Relaxed structures: Fm-3m NaF(100) on Fm-3m CaTe(100)

10 cells of NaF(100) on 5 of CaTe(100), with [021] along [01-3]; the film is strained by −1.1% and −1.1% in the plane and +0.6% along its normal. The learned potential PET-MAD placed the film on the substrate, for up to three pairs of terminations. DFT then relaxed up to 6 Å on each side of the interface, with the rest of the substrate held and the rest of the film rigid, and the same atoms of each slab alone.

The interface (30 Ca, 80 F, 80 Na and 30 Te atoms), relaxed in r2SCAN+rVV10:
220
Lattice="4.497 8.994 0 -8.994 4.497 0 0 0 50.4" pbc="T T F"
Te -8.991 4.496 7.61
Te -4.494 4.496 7.61
Te 0.003 4.496 7.61
Te -4.494 8.993 7.61
Te 0.003 8.993 7.61
Ca -2.244 2.248 7.775
Ca -6.741 6.745 7.775
Ca -2.244 6.745 7.775
Ca 2.253 6.745 7.775
Ca -2.244 11.242 7.775
Ca -8.987 4.5 10.816
Ca -4.49 4.5 10.816
Ca 0.007 4.5 10.816
Ca -4.49 8.997 10.816
Ca 0.007 8.997 10.816
Te -2.246 2.25 10.867
Te -6.743 6.747 10.867
Te -2.246 6.747 10.867
Te 2.251 6.747 10.867
Te -2.246 11.244 10.867
Te 0 0 14.021
Ca -2.248 2.248 14.021
Te -4.497 4.497 14.021
Te 0 4.497 14.021
Ca -6.745 6.745 14.021
Ca -2.248 6.745 14.021
Ca 2.248 6.745 14.021
Te -4.497 8.994 14.021
Te 0 8.994 14.021
Ca -2.248 11.242 14.021
Ca 0 0 17.201
Te -2.248 2.248 17.201
Ca -4.497 4.497 17.201
Ca 0 4.497 17.201
Te -6.745 6.745 17.201
Te -2.248 6.745 17.201
Te 2.248 6.745 17.201
Ca -4.497 8.994 17.201
Ca 0 8.994 17.201
Te -2.248 11.242 17.201
Te 0.001 0.001 20.302
Ca -2.247 6.746 20.267
Ca -2.279 2.264 20.395
Te -4.514 4.508 20.396
Te -0.008 4.48 20.396
Ca 2.235 6.715 20.395
Ca -6.729 6.779 20.396
Te -4.486 9.013 20.395
Te 0.02 8.986 20.395
Ca -2.215 11.229 20.395
Ca 0.002 0.002 23.296
Te -2.246 6.748 23.29
Te -2.287 2.19 23.611
Ca -0.105 4.534 23.635
Ca -4.459 4.608 23.634
Te 2.312 6.706 23.61
Te -6.804 6.788 23.612
Ca -0.032 8.888 23.633
Ca -4.385 8.962 23.633
Te -2.205 11.307 23.611
F -0.664 4.865 25.972
F -4.129 5.175 25.977
F -0.358 8.331 25.974
F -3.823 8.637 25.973
Na -2.244 6.755 26.222
Na -2.623 3.501 26.492
Na 1.011 6.371 26.492
Na -5.497 7.135 26.492
Na -1.86 10.007 26.493
Na 0.571 3.054 26.667
Na -5.944 3.941 26.665
Na 1.458 9.568 26.663
Na -5.055 10.453 26.661
F -4.49 2.258 26.812
F -6.74 9.002 26.812
F -1.235 1.83 26.929
Na -8.987 4.505 26.938
F -7.166 5.748 26.932
F 2.682 7.76 26.927
F -3.248 11.677 26.929
F -2.242 6.755 28.566
F -2.674 3.668 28.937
Na -0.88 4.954 28.947
Na -4.045 5.391 28.938
F 0.844 6.323 28.937
F -5.328 7.187 28.938
Na -0.441 8.118 28.945
Na -3.605 8.556 28.945
F -1.809 9.841 28.938
Na -4.49 2.258 28.999
Na -6.739 9.004 29
Na -1.346 1.817 29.089
F 0.457 3.187 29.056
F -5.811 4.054 29.055
Na -7.181 5.858 29.092
Na 2.696 7.651 29.088
F 1.327 9.455 29.054
F -4.941 10.323 29.055
Na -3.139 11.692 29.09
F -8.988 4.506 29.179
F -4.489 2.259 31.316
Na 0.451 3.167 31.325
Na -2.699 3.612 31.295
Na -5.831 4.063 31.324
F -0.911 4.978 31.282
F -4.019 5.425 31.279
Na 0.902 6.299 31.296
Na -2.241 6.755 31.32
Na -5.384 7.213 31.295
F -0.463 8.085 31.279
F -3.571 8.534 31.281
F -6.738 9.005 31.316
Na 1.348 9.448 31.325
Na -1.784 9.899 31.296
Na -4.934 10.345 31.325
F -1.355 1.823 31.355
Na -8.987 4.507 31.373
F -7.173 5.87 31.355
F 2.691 7.642 31.355
F -3.127 11.688 31.355
Na -1.341 1.81 33.619
Na -4.489 2.259 33.619
F 0.458 3.159 33.619
F -2.69 3.608 33.619
F -5.838 4.058 33.619
F -8.986 4.508 33.619
Na -0.891 4.958 33.619
Na -4.039 5.407 33.619
Na -7.187 5.857 33.619
F 0.908 6.307 33.619
F -2.24 6.756 33.619
F -5.388 7.206 33.619
Na 2.706 7.656 33.619
Na -0.441 8.105 33.619
Na -3.589 8.555 33.619
Na -6.737 9.005 33.619
F 1.357 9.455 33.619
F -1.791 9.904 33.619
F -4.938 10.354 33.619
Na -3.14 11.703 33.619
F -1.341 1.81 35.906
F -4.489 2.259 35.906
Na 0.458 3.159 35.906
Na -2.69 3.608 35.906
Na -5.838 4.058 35.906
Na -8.986 4.508 35.906
F -0.891 4.958 35.906
F -4.039 5.407 35.906
F -7.187 5.857 35.906
Na 0.908 6.307 35.906
Na -2.24 6.756 35.906
Na -5.388 7.206 35.906
F 2.706 7.656 35.906
F -0.441 8.105 35.906
F -3.589 8.555 35.906
F -6.737 9.005 35.906
Na 1.357 9.455 35.906
Na -1.791 9.904 35.906
Na -4.938 10.354 35.906
F -3.14 11.703 35.906
Na -1.341 1.81 38.193
Na -4.489 2.259 38.193
F 0.458 3.159 38.193
F -2.69 3.608 38.193
F -5.838 4.058 38.193
F -8.986 4.508 38.193
Na -0.891 4.958 38.193
Na -4.039 5.407 38.193
Na -7.187 5.857 38.193
F 0.908 6.307 38.193
F -2.24 6.756 38.193
F -5.388 7.206 38.193
Na 2.706 7.656 38.193
Na -0.441 8.105 38.193
Na -3.589 8.555 38.193
Na -6.737 9.005 38.193
F 1.357 9.455 38.193
F -1.791 9.904 38.193
F -4.938 10.354 38.193
Na -3.14 11.703 38.193
F -1.334 1.813 40.489
F -4.482 2.263 40.489
Na 0.464 3.162 40.496
Na -2.684 3.612 40.496
Na -5.832 4.061 40.496
Na -8.98 4.511 40.496
F -0.884 4.961 40.489
F -4.032 5.411 40.489
F -7.18 5.861 40.489
Na 0.913 6.31 40.496
Na -2.235 6.76 40.496
Na -5.382 7.209 40.496
F 2.713 7.659 40.489
F -0.434 8.109 40.489
F -3.582 8.559 40.489
F -6.73 9.008 40.489
Na 1.363 9.458 40.496
Na -1.785 9.907 40.496
Na -4.933 10.357 40.496
F -3.133 11.707 40.489
Na -1.341 1.807 42.778
Na -4.489 2.257 42.778
F 0.459 3.157 42.815
F -2.689 3.606 42.815
F -5.837 4.056 42.815
F -8.985 4.506 42.815
Na -0.891 4.955 42.778
Na -4.039 5.405 42.778
Na -7.187 5.854 42.778
F 0.909 6.305 42.815
F -2.239 6.754 42.815
F -5.387 7.204 42.815
Na 2.707 7.653 42.778
Na -0.441 8.103 42.778
Na -3.589 8.553 42.778
Na -6.737 9.002 42.778
F 1.359 9.452 42.815
F -1.789 9.902 42.815
F -4.937 10.352 42.815
Na -3.139 11.7 42.778

The strained slab of Fm-3m NaF(100) alone (80 F and 80 Na atoms), relaxed in r2SCAN+rVV10:
160
Lattice="4.497 8.994 0 -8.994 4.497 0 0 0 30.24" pbc="T T F"
F -1.339 1.804 7.079
F -4.486 2.254 7.079
Na 0.46 3.153 7.093
Na -2.688 3.604 7.094
Na -5.836 4.053 7.094
Na -8.984 4.502 7.096
F -0.889 4.952 7.077
F -4.037 5.402 7.077
F -7.185 5.851 7.078
Na 0.909 6.302 7.094
Na -2.238 6.751 7.092
Na -5.387 7.201 7.094
F 2.709 7.65 7.077
F -0.439 8.1 7.078
F -3.588 8.55 7.078
F -6.735 9 7.078
Na 1.359 9.449 7.094
Na -1.789 9.899 7.099
Na -4.936 10.349 7.093
F -3.137 11.698 7.079
Na -1.339 1.806 9.384
Na -4.484 2.254 9.385
F 0.46 3.155 9.387
F -2.688 3.605 9.388
F -5.836 4.055 9.388
F -8.983 4.504 9.389
Na -0.889 4.954 9.384
Na -4.038 5.404 9.383
Na -7.186 5.854 9.383
F 0.91 6.303 9.388
F -2.239 6.753 9.387
F -5.386 7.203 9.387
Na 2.708 7.651 9.384
Na -0.44 8.101 9.384
Na -3.588 8.552 9.383
Na -6.735 9.002 9.384
F 1.36 9.45 9.388
F -1.788 9.9 9.388
F -4.936 10.351 9.387
Na -3.138 11.7 9.385
F -1.339 1.809 11.686
F -4.487 2.258 11.686
Na 0.459 3.158 11.687
Na -2.688 3.607 11.687
Na -5.837 4.057 11.686
Na -8.983 4.506 11.685
F -0.889 4.957 11.687
F -4.037 5.407 11.687
F -7.185 5.856 11.686
Na 0.909 6.306 11.687
Na -2.24 6.756 11.687
Na -5.386 7.205 11.686
F 2.709 7.655 11.687
F -0.44 8.105 11.686
F -3.588 8.555 11.685
F -6.735 9.004 11.686
Na 1.359 9.453 11.687
Na -1.789 9.903 11.687
Na -4.937 10.353 11.687
F -3.137 11.702 11.686
Na -1.338 1.811 13.984
Na -4.486 2.261 13.984
F 0.461 3.16 13.984
F -2.687 3.61 13.984
F -5.835 4.059 13.984
F -8.983 4.509 13.984
Na -0.889 4.959 13.984
Na -4.036 5.409 13.984
Na -7.184 5.858 13.984
F 0.91 6.308 13.984
F -2.238 6.758 13.984
F -5.386 7.207 13.984
Na 2.709 7.657 13.984
Na -0.439 8.107 13.984
Na -3.587 8.556 13.984
Na -6.735 9.006 13.984
F 1.36 9.456 13.984
F -1.788 9.905 13.984
F -4.936 10.355 13.984
Na -3.137 11.704 13.984
F -1.338 1.811 16.271
F -4.486 2.261 16.271
Na 0.461 3.16 16.271
Na -2.687 3.61 16.271
Na -5.835 4.059 16.271
Na -8.983 4.509 16.271
F -0.889 4.959 16.271
F -4.036 5.409 16.271
F -7.184 5.858 16.271
Na 0.91 6.308 16.271
Na -2.238 6.758 16.271
Na -5.386 7.207 16.271
F 2.709 7.657 16.271
F -0.439 8.107 16.271
F -3.587 8.556 16.271
F -6.735 9.006 16.271
Na 1.36 9.456 16.271
Na -1.788 9.905 16.271
Na -4.936 10.355 16.271
F -3.137 11.704 16.271
Na -1.338 1.811 18.558
Na -4.486 2.261 18.558
F 0.461 3.16 18.558
F -2.687 3.61 18.558
F -5.835 4.059 18.558
F -8.983 4.509 18.558
Na -0.889 4.959 18.558
Na -4.036 5.409 18.558
Na -7.184 5.858 18.558
F 0.91 6.308 18.558
F -2.238 6.758 18.558
F -5.386 7.207 18.558
Na 2.709 7.657 18.558
Na -0.439 8.107 18.558
Na -3.587 8.556 18.558
Na -6.735 9.006 18.558
F 1.36 9.456 18.558
F -1.788 9.905 18.558
F -4.936 10.355 18.558
Na -3.137 11.704 18.558
F -1.331 1.814 20.854
F -4.479 2.264 20.854
Na 0.466 3.163 20.861
Na -2.682 3.613 20.861
Na -5.83 4.063 20.861
Na -8.977 4.512 20.861
F -0.882 4.962 20.854
F -4.029 5.412 20.854
F -7.177 5.862 20.854
Na 0.916 6.311 20.861
Na -2.232 6.761 20.861
Na -5.38 7.21 20.861
F 2.716 7.66 20.854
F -0.432 8.11 20.854
F -3.58 8.56 20.854
F -6.728 9.01 20.854
Na 1.366 9.459 20.861
Na -1.782 9.909 20.861
Na -4.93 10.358 20.861
F -3.13 11.708 20.854
Na -1.338 1.808 23.143
Na -4.486 2.258 23.143
Na -0.888 4.956 23.143
Na -4.036 5.406 23.143
Na -7.184 5.856 23.143
Na 2.709 7.654 23.143
Na -0.439 8.104 23.143
Na -3.586 8.554 23.143
Na -6.734 9.003 23.143
Na -3.137 11.702 23.143
F 0.462 3.158 23.18
F -2.686 3.608 23.18
F -5.834 4.057 23.18
F -8.982 4.507 23.18
F 0.912 6.306 23.18
F -2.236 6.755 23.18
F -5.384 7.205 23.18
F 1.361 9.454 23.18
F -1.787 9.903 23.18
F -4.935 10.353 23.18
